Relaxed surfaces of GeIrO4 (Cmmm)

Miller indices refer to the conventional cell with roughly a = 6.3 Å, b = 6.4 Å, c = 3.1 Å. A slab's termination, or an adsorbate's site, needn't be the most stable one. Unless it was free, the lattice is the bulk crystal's, which may come from another functional.

A (100) slab (6 Ge, 6 Ir and 24 O atoms), relaxed in RPBE:
36
Lattice="3.0788 0 0 0 12.9074 0 0 0 23.324" pbc="T T F"
O 0 6.452 7.146
O 0 12.905 7.146
O 1.539 2.035 8.275
O 1.539 4.412 8.271
Ir 1.539 6.451 8.346
O 1.539 8.489 8.275
O 1.539 10.866 8.271
Ir 1.539 12.904 8.346
Ge 0 3.224 8.545
Ge 0 9.678 8.545
O 0 6.451 9.674
O 0 12.904 9.674
O 0 3.228 10.377
O 0 9.682 10.377
Ge 0 0 11.662
O 1.539 1.21 11.66
Ir 1.539 3.227 11.662
O 1.539 5.244 11.664
Ge 0 6.454 11.662
O 1.539 7.664 11.66
Ir 1.539 9.681 11.662
O 1.539 11.697 11.664
O 0 3.226 12.947
O 0 9.679 12.947
O 0 0.003 13.65
O 0 6.457 13.65
Ge 0 3.23 14.779
Ge 0 9.683 14.779
Ir 1.539 0.003 14.978
O 1.539 4.418 15.049
Ir 1.539 6.457 14.978
O 1.539 10.872 15.049
O 1.539 2.041 15.053
O 1.539 8.495 15.053
O 0 0.002 16.178
O 0 6.456 16.178

A (100) slab with H added as an adsorbate (12 Ge, 1 H, 12 Ir and 48 O atoms, net moment 1.6 μB), relaxed in RPBE with the first 44 atoms held:
73
Lattice="6.1577 0 0 0 12.9074 0 0 0 23.324" pbc="T T F"
O 0 6.452 5.896
O 3.079 6.452 5.896
O 0 12.905 5.896
O 3.079 12.905 5.896
O 1.539 2.035 7.025
O 4.618 2.035 7.025
O 1.539 4.412 7.021
O 4.618 4.412 7.021
O 1.539 8.489 7.025
O 4.618 8.489 7.025
O 1.539 10.866 7.021
O 4.618 10.866 7.021
Ir 1.539 6.451 7.096
Ir 4.618 6.451 7.096
Ir 1.539 12.904 7.096
Ir 4.618 12.904 7.096
Ge 0 3.224 7.295
Ge 3.079 3.224 7.295
Ge 0 9.678 7.295
Ge 3.079 9.678 7.295
O 0 6.451 8.424
O 3.079 6.451 8.424
O 0 12.904 8.424
O 3.079 12.904 8.424
O 0 3.228 9.127
O 3.079 3.228 9.127
O 0 9.682 9.127
O 3.079 9.682 9.127
Ge 0 0 10.412
Ge 3.079 0 10.412
O 1.539 1.21 10.41
O 4.618 1.21 10.41
Ir 1.539 3.227 10.412
Ir 4.618 3.227 10.412
O 1.539 5.244 10.414
O 4.618 5.244 10.414
Ge 0 6.454 10.412
Ge 3.079 6.454 10.412
O 1.539 7.664 10.41
O 4.618 7.664 10.41
Ir 1.539 9.681 10.412
Ir 4.618 9.681 10.412
O 1.539 11.697 10.414
O 4.618 11.697 10.414
O 0 3.236 11.697
O 3.079 3.23 11.703
O 0 9.672 11.698
O 3.079 9.684 11.696
O 0 6.447 12.434
O 3.079 6.432 12.391
O 0 12.903 12.387
O 3.079 12.903 12.416
Ge 0 3.215 13.521
Ge 3.079 3.221 13.545
Ge 0 9.671 13.527
Ge 3.079 9.679 13.534
Ir 1.559 6.451 13.721
Ir 4.599 6.451 13.721
Ir 1.521 12.901 13.731
Ir 4.637 12.901 13.731
O 1.519 2.032 13.798
O 4.639 2.032 13.798
O 1.532 8.482 13.813
O 4.626 8.482 13.813
O 1.523 10.863 13.807
O 4.634 10.863 13.807
O 1.515 4.418 13.866
O 4.643 4.418 13.866
O 3.079 0 14.899
O 3.079 6.449 14.92
O 0 12.904 14.971
O 0 6.548 15.107
H 0 5.767 15.689

A (100) slab with OH added as an adsorbate (12 Ge, 1 H, 12 Ir and 49 O atoms, net moment 0.1 μB), relaxed in RPBE with the first 44 atoms held:
74
Lattice="6.1577 0 0 0 12.9074 0 0 0 23.324" pbc="T T F"
O 0 6.452 5.896
O 3.079 6.452 5.896
O 0 12.905 5.896
O 3.079 12.905 5.896
O 1.539 2.035 7.025
O 4.618 2.035 7.025
O 1.539 4.412 7.021
O 4.618 4.412 7.021
O 1.539 8.489 7.025
O 4.618 8.489 7.025
O 1.539 10.866 7.021
O 4.618 10.866 7.021
Ir 1.539 6.451 7.096
Ir 4.618 6.451 7.096
Ir 1.539 12.904 7.096
Ir 4.618 12.904 7.096
Ge 0 3.224 7.295
Ge 3.079 3.224 7.295
Ge 0 9.678 7.295
Ge 3.079 9.678 7.295
O 0 6.451 8.424
O 3.079 6.451 8.424
O 0 12.904 8.424
O 3.079 12.904 8.424
O 0 3.228 9.127
O 3.079 3.228 9.127
O 0 9.682 9.127
O 3.079 9.682 9.127
Ge 0 0 10.412
Ge 3.079 0 10.412
O 1.539 1.21 10.41
O 4.618 1.21 10.41
Ir 1.539 3.227 10.412
Ir 4.618 3.227 10.412
O 1.539 5.244 10.414
O 4.618 5.244 10.414
Ge 0 6.454 10.412
Ge 3.079 6.454 10.412
O 1.539 7.664 10.41
O 4.618 7.664 10.41
Ir 1.539 9.681 10.412
Ir 4.618 9.681 10.412
O 1.539 11.697 10.414
O 4.618 11.697 10.414
O 3.079 3.215 11.646
O 0 3.226 11.719
O 0 9.678 11.701
O 3.079 9.678 11.7
O 0 6.479 12.394
O 3.079 6.515 12.37
O 0 12.898 12.395
O 3.079 12.883 12.373
Ge 3.079 3.233 13.463
Ge 0 9.688 13.538
Ge 3.079 9.684 13.533
O 1.606 4.435 13.649
O 4.552 4.435 13.649
Ir 1.56 0.015 13.707
Ir 4.598 0.015 13.707
O 1.591 2.039 13.686
O 4.567 2.039 13.686
Ir 1.56 6.45 13.7
Ir 4.598 6.45 13.7
Ge 0 3.233 13.783
O 1.542 8.497 13.819
O 4.616 8.497 13.819
O 1.548 10.875 13.804
O 4.61 10.875 13.804
O 0 0.018 14.863
O 3.079 0 14.939
O 0 6.397 14.873
O 3.079 6.458 14.931
O 0 3.256 15.596
H 0 4.186 15.891

A (100) slab (8 Ge, 8 Ir and 32 O atoms), relaxed in r2SCAN:
48
Lattice="3.0334 0 0 0 12.6806 0 0 0 26.3001" pbc="T T F"
O 0 3.172 7.109
O 0 9.512 7.109
O 1.517 1.147 8.265
Ir 1.517 3.164 8.297
O 1.517 5.181 8.276
O 1.517 7.488 8.265
Ir 1.517 9.504 8.297
O 1.517 11.521 8.276
Ge 0 6.335 8.567
Ge 0 12.675 8.567
O 0 3.158 9.624
O 0 9.499 9.624
O 0 0.002 10.34
O 0 6.342 10.34
Ge 0 3.165 11.502
O 1.517 4.349 11.541
Ge 0 9.505 11.502
O 1.517 10.69 11.541
O 1.517 1.98 11.552
Ir 1.517 6.335 11.64
O 1.517 8.321 11.552
Ir 1.517 12.675 11.64
O 0 6.329 12.898
O 0 12.67 12.898
O 0 3.173 13.402
O 0 9.513 13.402
O 1.517 1.182 14.748
Ir 1.517 3.167 14.66
O 1.517 7.522 14.748
Ir 1.517 9.508 14.66
O 1.517 5.153 14.759
Ge 0 6.338 14.798
O 1.517 11.493 14.759
Ge 0 12.678 14.798
O 0 3.16 15.96
O 0 9.501 15.96
O 0 0.004 16.676
O 0 6.344 16.676
Ge 0 3.168 17.733
Ge 0 9.508 17.733
O 1.517 2.015 18.035
O 1.517 4.322 18.024
Ir 1.517 6.339 18.004
O 1.517 8.355 18.035
O 1.517 10.662 18.024
Ir 1.517 12.679 18.004
O 0 6.331 19.191
O 0 12.671 19.191

A (510) slab (10 Ge, 10 Ir and 40 O atoms, net moment 0.1 μB), relaxed in r2SCAN with the first 25 atoms held:
60
Lattice="3.0334 0 0 0 16.1577 0 0 0 27.9262" pbc="T T F"
Ge 0 13.659 11.493
O 1.517 12.498 11.725
O 0 0.855 12.12
O 0 4.087 12.101
Ir 1.517 10.55 12.11
O 1.517 8.601 12.495
Ge 0 7.44 12.728
O 1.517 6.279 12.961
Ir 1.517 4.331 13.345
O 0 14.026 13.336
O 0 10.793 13.355
O 1.517 2.382 13.73
Ge 0 1.221 13.963
O 1.517 0.06 14.196
O 0 4.575 14.59
O 0 7.807 14.571
Ir 1.517 14.27 14.581
O 1.517 12.321 14.966
Ge 0 11.16 15.198
O 1.517 9.999 15.431
O 0 1.588 15.807
Ir 1.517 8.051 15.816
O 0 14.514 15.825
O 1.517 6.103 16.201
Ge 0 4.942 16.434
O 0 12.77 7.165
O 1.517 1.084 7.327
Ge 0 0.118 7.82
O 1.517 14.97 7.886
Ir 1.517 13.051 8.314
O 0 6.572 8.38
O 1.517 11.025 8.631
O 1.517 8.76 9.085
Ge 0 9.956 9.116
Ir 1.517 6.799 9.544
O 0 0.373 9.615
O 0 13.274 9.623
O 1.517 4.805 9.868
O 1.517 2.541 10.357
Ge 0 3.729 10.362
Ir 1.517 0.596 10.874
O 0 7.06 10.851
O 0 10.301 10.854
O 1.517 14.818 11.268
O 1.517 3.793 16.666
Ir 1.517 1.859 17.1
O 0 8.288 17.085
O 0 11.51 17.081
Ge 0 14.849 17.57
O 1.517 16.036 17.609
O 1.517 13.751 18.06
O 0 2.102 18.276
O 0 5.403 18.255
Ir 1.517 11.751 18.391
Ge 0 8.592 18.833
O 1.517 9.761 18.88
O 1.517 7.475 19.409
Ir 1.517 5.484 19.567
O 0 11.971 19.559
O 0 5.302 20.712

A (310) slab (6 Ge, 6 Ir and 24 O atoms, net moment 0.8 μB), relaxed in r2SCAN with the first 16 atoms held:
36
Lattice="3.0334 0 0 0 10.0203 0 0 0 26.8479" pbc="T T F"
O 0 9.431 11.144
Ge 0 6.019 11.351
O 0 2.608 11.558
O 1.517 7.144 11.721
Ir 1.517 9.029 12.347
O 1.517 0.893 12.972
O 0 5.429 13.135
Ge 0 2.018 13.342
O 0 8.627 13.55
O 1.517 3.143 13.713
Ir 1.517 5.028 14.338
O 1.517 6.913 14.964
O 0 1.428 15.127
Ge 0 8.038 15.334
O 0 4.626 15.541
O 1.517 9.162 15.704
O 0 6.953 7.156
Ir 1.517 6.977 8.315
O 1.517 8.93 8.74
O 0 3.417 9.168
Ge 0 9.97 9.447
O 1.517 1.113 9.551
O 0 6.708 9.602
Ir 1.517 3.032 10.306
O 1.517 4.902 10.975
Ir 1.517 1.014 16.331
O 1.517 2.876 17.086
O 0 7.425 17.142
Ge 0 4.067 17.229
O 0 0.63 17.551
O 1.517 5.068 17.835
Ir 1.517 7.037 18.412
O 1.517 8.887 19.078
Ge 0 0.156 19.301
O 0 6.608 19.511
O 1.517 1.053 19.909

A (510) slab (10 Ge, 10 Ir and 40 O atoms, net moment 0.7 μB), relaxed in r2SCAN with the first 25 atoms held:
60
Lattice="3.0334 0 0 0 16.1577 0 0 0 27.9262" pbc="T T F"
Ge 0 13.659 11.493
O 1.517 12.498 11.725
O 0 0.855 12.12
O 0 4.087 12.101
Ir 1.517 10.55 12.11
O 1.517 8.601 12.495
Ge 0 7.44 12.728
O 1.517 6.279 12.961
Ir 1.517 4.331 13.345
O 0 14.026 13.336
O 0 10.793 13.355
O 1.517 2.382 13.73
Ge 0 1.221 13.963
O 1.517 0.06 14.196
O 0 4.575 14.59
O 0 7.807 14.571
Ir 1.517 14.27 14.581
O 1.517 12.321 14.966
Ge 0 11.16 15.198
O 1.517 9.999 15.431
O 0 1.588 15.807
Ir 1.517 8.051 15.816
O 0 14.514 15.825
O 1.517 6.103 16.201
Ge 0 4.942 16.434
O 0 12.809 7.171
Ge 0 0.026 7.754
O 1.517 15.032 7.933
Ir 1.517 13.075 8.327
O 0 6.579 8.375
O 1.517 11.057 8.629
O 1.517 8.781 9.073
Ge 0 9.976 9.111
Ir 1.517 6.816 9.541
O 0 0.32 9.626
O 0 13.276 9.631
O 1.517 4.818 9.868
O 1.517 2.539 10.321
Ge 0 3.739 10.362
O 0 7.07 10.849
Ir 1.517 0.588 10.87
O 0 10.304 10.852
O 1.517 14.817 11.282
O 1.517 3.794 16.672
Ir 1.517 1.856 17.097
O 0 8.298 17.071
O 0 11.524 17.079
Ge 0 14.858 17.567
O 1.517 16.039 17.587
O 1.517 13.772 18.057
O 0 2.03 18.258
O 0 5.395 18.292
Ir 1.517 11.772 18.387
Ge 0 8.593 18.823
O 1.517 9.811 18.855
O 1.517 7.536 19.301
O 0 12.01 19.548
Ir 1.517 5.396 19.613
O 1.517 3.683 19.894
O 0 5.843 20.722

A (021) slab (10 Ge, 10 Ir and 40 O atoms), relaxed in r2SCAN:
60
Lattice="5.3985 0 0 1.9374 10.2337 0 0 0 25.2785" pbc="T T F"
O 4.001 6.059 6.924
Ir 5.612 6.531 7.74
O 5.789 8.384 7.752
O 2.529 3.607 8.042
O 1.134 1.642 8.12
O 5.295 4.414 8.106
O 3.074 9.035 8.129
Ge 3.491 4.999 8.335
Ge 0.196 0.228 8.571
O 3.929 0.879 8.554
O 1.948 6.293 8.609
Ir 1.003 3.222 9.205
Ir 4.571 8.293 9.233
O 3.532 5.294 10.16
Ge 3.641 1.225 10.342
O 4.806 2.773 10.344
O 5.275 0.141 10.379
O 4.478 9.909 10.445
O 0.968 4.768 10.505
Ge 1.934 6.389 10.468
O 3.103 7.861 10.546
O 2.122 2.305 10.629
O 5.815 7.519 10.666
Ir 4.717 4.362 11.509
Ir 2.974 9.493 11.628
O 3.537 1.373 12.341
O 1.765 6.486 12.341
O 3.058 3.991 12.546
Ge 1.995 2.445 12.634
O 4.56 6.033 12.564
Ge 5.663 7.561 12.634
O 0.932 0.899 12.721
O 6.766 9.09 12.703
O 5.851 3.516 12.925
O 4.163 8.637 12.926
Ir 2.953 5.63 13.639
Ir 4.672 0.527 13.758
O 1.868 2.584 14.638
O 5.511 7.604 14.601
O 2.825 7.262 14.721
O 3.023 0.121 14.762
O 1.45 5.214 14.822
Ge 3.993 8.734 14.799
O 4.582 2.116 14.923
Ge 5.748 3.665 14.924
O 4.114 4.749 14.888
O 2.396 9.829 15.107
Ir 1.356 6.83 16.034
Ir 2.987 1.668 16.062
O 5.46 4.011 16.713
Ge 3.795 4.661 16.696
O 3.98 8.831 16.658
Ge 2.438 10.124 16.932
O 2.856 3.247 17.147
O 2.854 6.088 17.138
O 4.094 0.475 17.161
O 1.461 1.282 17.225
O 5.537 6.74 17.515
Ir 5.714 8.593 17.527
O 1.927 9.065 18.343

A (010) slab (8 Ge, 8 Ir and 32 O atoms), relaxed in r2SCAN:
48
Lattice="3.0334 0 0 0 12.5915 0 0 0 26.1987" pbc="T T F"
O 1.517 6.269 7.141
O 1.517 12.565 7.141
Ge 0 6.275 8.159
Ge 0 12.571 8.159
O 0 1.889 8.3
O 0 4.375 8.337
O 0 8.185 8.3
O 0 10.671 8.337
Ir 1.517 3.127 8.432
Ir 1.517 9.423 8.432
O 1.517 6.294 9.554
O 1.517 12.589 9.554
O 1.517 3.136 10.345
O 1.517 9.431 10.345
O 0 1.276 11.517
O 0 5.01 11.501
Ir 1.517 6.288 11.457
O 0 7.572 11.517
O 0 11.305 11.501
Ir 1.517 12.584 11.457
Ge 0 3.14 11.57
Ge 0 9.436 11.57
O 1.517 3.152 12.708
O 1.517 9.448 12.708
O 1.517 0.004 13.491
O 1.517 6.299 13.491
Ge 0 0.015 14.628
Ge 0 6.311 14.628
O 0 1.88 14.682
Ir 1.517 3.163 14.741
O 0 4.442 14.697
O 0 8.175 14.682
Ir 1.517 9.459 14.741
O 0 10.738 14.697
O 1.517 0.02 15.854
O 1.517 6.316 15.854
O 1.517 3.158 16.645
O 1.517 9.453 16.645
Ir 1.517 0.028 17.766
Ir 1.517 6.324 17.766
O 0 1.267 17.898
O 0 5.076 17.861
O 0 7.563 17.898
O 0 11.372 17.861
Ge 0 3.176 18.04
Ge 0 9.472 18.04
O 1.517 3.183 19.058
O 1.517 9.478 19.058

A (130) slab (12 Ge, 12 Ir and 48 O atoms), relaxed in r2SCAN:
72
Lattice="6.0669 0 0 0 9.964 0 0 0 26.3383" pbc="T T F"
Ge 0 6.088 7.243
O 3.033 4.003 7.565
O 0 4.166 7.649
O 1.515 9.583 8.026
O 4.552 9.583 8.026
Ir 1.531 3.018 8.215
Ir 4.536 3.018 8.215
O 1.462 6.314 8.408
O 4.605 6.314 8.408
O 0 1.801 8.54
O 3.033 1.806 8.577
Ge 0 9.919 9
Ge 3.033 9.893 8.992
O 0 8.175 9.806
O 3.033 8.155 9.788
O 1.511 3.652 10.036
O 4.556 3.652 10.036
Ir 1.512 6.959 10.14
Ir 4.555 6.959 10.14
O 1.519 0.384 10.308
O 4.548 0.384 10.308
O 3.033 5.769 10.609
O 0 5.791 10.667
Ge 0 4.006 11.22
Ge 3.033 4.006 11.212
O 0 2.214 11.733
O 3.033 2.217 11.733
O 1.527 7.606 12.044
O 4.54 7.606 12.044
Ir 1.517 0.994 12.113
Ir 4.55 0.994 12.113
O 1.519 4.348 12.304
O 4.548 4.348 12.304
O 0 9.774 12.563
O 3.033 9.775 12.569
Ge 0 7.991 13.164
Ge 3.033 7.991 13.172
O 0 6.206 13.768
O 3.033 6.208 13.773
O 1.514 1.67 14.032
O 4.552 1.67 14.032
Ir 1.516 5.024 14.223
Ir 4.55 5.024 14.223
O 1.507 8.375 14.292
O 4.56 8.375 14.292
O 0 3.8 14.604
O 3.033 3.803 14.603
Ge 0 2.011 15.124
Ge 3.033 2.012 15.116
O 0 0.248 15.726
O 3.033 0.227 15.669
O 1.515 5.634 16.028
O 4.552 5.634 16.028
Ir 1.521 9.023 16.196
Ir 4.545 9.023 16.196
O 1.522 2.365 16.3
O 4.545 2.365 16.3
O 0 7.827 16.548
O 3.033 7.806 16.53
Ge 0 6.089 17.344
Ge 3.033 6.063 17.336
O 0 4.212 17.759
O 3.033 4.216 17.796
O 1.572 9.668 17.928
O 4.495 9.668 17.928
Ir 1.503 3 18.121
Ir 4.564 3 18.121
O 1.518 6.398 18.31
O 4.549 6.398 18.31
O 3.033 1.851 18.687
O 0 2.015 18.771
Ge 3.033 9.893 19.093

A (201) slab (10 Ge, 10 Ir and 40 O atoms, net moment 2.7 μB), relaxed in r2SCAN:
60
Lattice="5.3985 0 0 -2.0417 10.2684 0 0 0 25.2415" pbc="T T F"
Ge -0.032 3.836 7.219
O 2.485 1.865 8.038
O -1.13 6.939 8.011
O -0.028 9.327 8.205
Ir 1.085 0.637 8.335
O -0.21 2.265 8.292
O 3.782 4.239 8.26
Ir 2.723 5.957 8.334
O 1.496 7.336 8.268
O 1.114 4.688 8.484
O 2.779 9.952 8.512
Ge 3.617 2.623 9.291
Ge -0.034 7.773 9.255
O 0.845 0.646 10.247
O 2.567 5.697 10.232
Ir 0.946 4.593 10.434
O -1.61 8.134 10.426
Ir 2.628 9.754 10.414
O 3.5 1.079 10.469
O 2.104 2.997 10.468
O -0.196 6.213 10.455
O 1.038 8.601 10.627
O -0.661 3.459 10.653
Ge 3.678 6.594 11.536
Ge 1.979 1.44 11.566
O 0.836 4.524 12.396
O 2.519 9.642 12.408
O 0.412 1.758 12.622
Ir 4.65 3.379 12.621
O 3.489 5 12.619
O 2.094 6.9 12.603
Ir 0.93 8.513 12.621
O -0.234 10.125 12.639
O 3.065 2.233 12.845
O -0.66 7.384 12.833
Ge 0.223 0.163 13.705
Ge 1.922 5.317 13.676
O 4.562 3.298 14.588
O 0.821 8.425 14.614
O 4.097 0.545 14.786
Ir 2.955 2.164 14.808
O 1.797 3.761 14.773
O 0.401 5.678 14.772
Ir -0.769 7.272 14.827
O 3.47 8.892 14.816
O 1.334 1.061 15.009
O 3.056 6.112 14.994
Ge 0.284 4.134 15.95
Ge 1.894 9.253 15.986
O -0.919 7.073 16.73
O 2.787 2.069 16.758
Ir 1.177 0.8 16.907
O 4.111 4.492 16.95
Ir 2.816 6.12 16.906
O 0.119 2.518 16.981
O 1.887 7.699 17.036
O 0.363 9.689 16.973
O 1.416 4.893 17.204
O 2.989 10.087 17.231
Ge 3.933 2.922 18.023
